Relaxed structures: NbPd9Al2

One point defect at a time was put into NbPd9Al2: Al vacancy; Nb vacancy; Pd vacancy (site 2 of 4). The perfect cell has 48 atoms. Its lattice was held, and the atoms relaxed.

NbPd9Al2 (P4/mmm), relaxed in r2SCAN:
{"group": "P4/mmm", "cell": {"a": 3.903, "c": 11.633}, "sites": [["Al", "2g", 0, 0, 0.342], ["Nb", "1a", 0, 0, 0], ["Pd", "1c", 0.5, 0.5, 0], ["Pd", "2e", 0, 0.5, 0.5], ["Pd", "2h", 0.5, 0.5, 0.3337], ["Pd", "4i", 0, 0.5, 0.1669]]}

NbPd9Al2 (P4/mmm), relaxed in PBEsol:
{"group": "P4/mmm", "cell": {"a": 3.877, "c": 11.573}, "sites": [["Al", "2g", 0, 0, 0.3411], ["Nb", "1a", 0, 0, 0], ["Pd", "1c", 0.5, 0.5, 0], ["Pd", "2e", 0, 0.5, 0.5], ["Pd", "2h", 0.5, 0.5, 0.3337], ["Pd", "4i", 0, 0.5, 0.1668]]}

A neutral Al vacancy in NbPd9Al2 (P4/mmm), 48-atom cell, relaxed in r2SCAN:
{"group": "I4mm", "cell": {"a": 7.806, "c": 23.267}, "sites": [["Al", "2a", 0, 0, 0.3253], ["Al", "2a", 0, 0, 0.672], ["Al", "2a", 0, 0, 0.8306], ["Al", "4b", 0, 0.5, 0.171], ["Al", "4b", 0, 0.5, 0.3272], ["Nb", "2a", 0, 0, 0.001], ["Nb", "2a", 0, 0, 0.4992], ["Nb", "4b", 0, 0.5, 0.0014], ["Pd", "8c", 0.2383, 0.2383, 0.6668], ["Pd", "8c", 0.2412, 0.2412, 0.3335], ["Pd", "8c", 0.2458, 0.2458, 0], ["Pd", "8d", 0, 0.2492, 0.5814], ["Pd", "8d", 0, 0.2494, 0.7534], ["Pd", "8d", 0, 0.2504, 0.9149], ["Pd", "8d", 0, 0.2505, 0.4184], ["Pd", "8d", 0, 0.2511, 0.2467], ["Pd", "8d", 0, 0.2518, 0.0854]]}

A neutral Al vacancy in NbPd9Al2 (P4/mmm), 48-atom cell, relaxed in PBEsol:
{"group": "I4mm", "cell": {"a": 7.755, "c": 23.145}, "sites": [["Al", "2a", 0, 0, 0.3269], ["Al", "2a", 0, 0, 0.6709], ["Al", "2a", 0, 0, 0.8302], ["Al", "4b", 0, 0.5, 0.1706], ["Al", "4b", 0, 0.5, 0.3279], ["Nb", "2a", 0, 0, 0.0013], ["Nb", "2a", 0, 0, 0.4994], ["Nb", "4b", 0, 0.5, 0.0012], ["Pd", "8c", 0.2437, 0.2437, 0.6668], ["Pd", "8c", 0.2464, 0.2464, 0.3334], ["Pd", "8c", 0.2485, 0.2485, 0.0001], ["Pd", "8d", 0, 0.2496, 0.5824], ["Pd", "8d", 0, 0.2497, 0.7514], ["Pd", "8d", 0, 0.2502, 0.2483], ["Pd", "8d", 0, 0.2503, 0.9162], ["Pd", "8d", 0, 0.2503, 0.4173], ["Pd", "8d", 0, 0.2509, 0.0846]]}

A neutral Nb vacancy in NbPd9Al2 (P4/mmm), 48-atom cell, relaxed in r2SCAN (doubtful: the cells may differ in a second way, such as a distortion that only some of them made, so their differences needn't come from the stated change):
{"group": "Immm", "cell": {"a": 7.806, "b": 7.806, "c": 23.267}, "sites": [["Al", "4i", 0, 0, 0.1614], ["Al", "4i", 0, 0, 0.335], ["Al", "4j", 0, 0.5, 0.1618], ["Al", "4j", 0, 0.5, 0.3386], ["Nb", "2b", 0, 0.5, 0.5], ["Nb", "2c", 0, 0, 0.5], ["Nb", "2d", 0, 0.5, 0], ["Pd", "8l", 0, 0.1897, 0.2479], ["Pd", "8l", 0, 0.25, 0.4175], ["Pd", "8l", 0, 0.2539, 0.0851], ["Pd", "8m", 0.1885, 0.5, 0.25], ["Pd", "8m", 0.2467, 0, 0.4167], ["Pd", "8m", 0.2491, 0.5, 0.4158], ["Pd", "8n", 0.2465, 0.2483, 0], ["Pd", "16o", 0.2451, 0.2487, 0.3319]]}

A neutral Nb vacancy in NbPd9Al2 (P4/mmm), 48-atom cell, relaxed in PBEsol (doubtful: the cells may differ in a second way, such as a distortion that only some of them made, so their differences needn't come from the stated change):
{"group": "Immm", "cell": {"a": 7.755, "b": 7.755, "c": 23.145}, "sites": [["Al", "4i", 0, 0, 0.1623], ["Al", "4i", 0, 0, 0.3351], ["Al", "4j", 0, 0.5, 0.162], ["Al", "4j", 0, 0.5, 0.3379], ["Nb", "2b", 0, 0.5, 0.5], ["Nb", "2c", 0, 0, 0.5], ["Nb", "2d", 0, 0.5, 0], ["Pd", "8l", 0, 0.1945, 0.2488], ["Pd", "8l", 0, 0.2507, 0.4172], ["Pd", "8l", 0, 0.2536, 0.0842], ["Pd", "8m", 0.1933, 0.5, 0.2499], ["Pd", "8m", 0.2466, 0, 0.4167], ["Pd", "8m", 0.2495, 0, 0.0838], ["Pd", "8n", 0.2477, 0.2484, 0], ["Pd", "16o", 0.2475, 0.2497, 0.3321]]}

A neutral Pd vacancy (site 2 of 4) in NbPd9Al2 (P4/mmm), 48-atom cell, relaxed in r2SCAN:
{"group": "Immm", "cell": {"a": 7.806, "b": 7.806, "c": 23.267}, "sites": [["Al", "8m", 0.2489, 0, 0.0788], ["Al", "8m", 0.2493, 0, 0.4215], ["Nb", "8m", 0.25, 0.5, 0.2495], ["Pd", "2a", 0, 0, 0], ["Pd", "2c", 0, 0, 0.5], ["Pd", "2d", 0, 0.5, 0], ["Pd", "4i", 0, 0, 0.1659], ["Pd", "4i", 0, 0, 0.337], ["Pd", "4j", 0, 0.5, 0.1672], ["Pd", "4j", 0, 0.5, 0.3314], ["Pd", "8l", 0, 0.2461, 0.2501], ["Pd", "8l", 0, 0.2519, 0.0829], ["Pd", "8l", 0, 0.2685, 0.419], ["Pd", "8n", 0.2475, 0.2565, 0.5], ["Pd", "16o", 0.2495, 0.25, 0.334]]}

A neutral Pd vacancy (site 2 of 4) in NbPd9Al2 (P4/mmm), 48-atom cell, relaxed in PBEsol:
{"group": "Immm", "cell": {"a": 7.755, "b": 7.755, "c": 23.145}, "sites": [["Al", "8m", 0.2489, 0, 0.4211], ["Al", "8m", 0.249, 0.5, 0.4212], ["Nb", "8m", 0.2499, 0, 0.2504], ["Pd", "2a", 0, 0, 0], ["Pd", "2c", 0, 0, 0.5], ["Pd", "2d", 0, 0.5, 0], ["Pd", "4i", 0, 0, 0.166], ["Pd", "4i", 0, 0, 0.3356], ["Pd", "4j", 0, 0.5, 0.1668], ["Pd", "4j", 0, 0.5, 0.3321], ["Pd", "8l", 0, 0.2477, 0.25], ["Pd", "8l", 0, 0.2513, 0.0828], ["Pd", "8l", 0, 0.2639, 0.4187], ["Pd", "8n", 0.2472, 0.2563, 0.5], ["Pd", "16o", 0.2496, 0.2501, 0.3339]]}
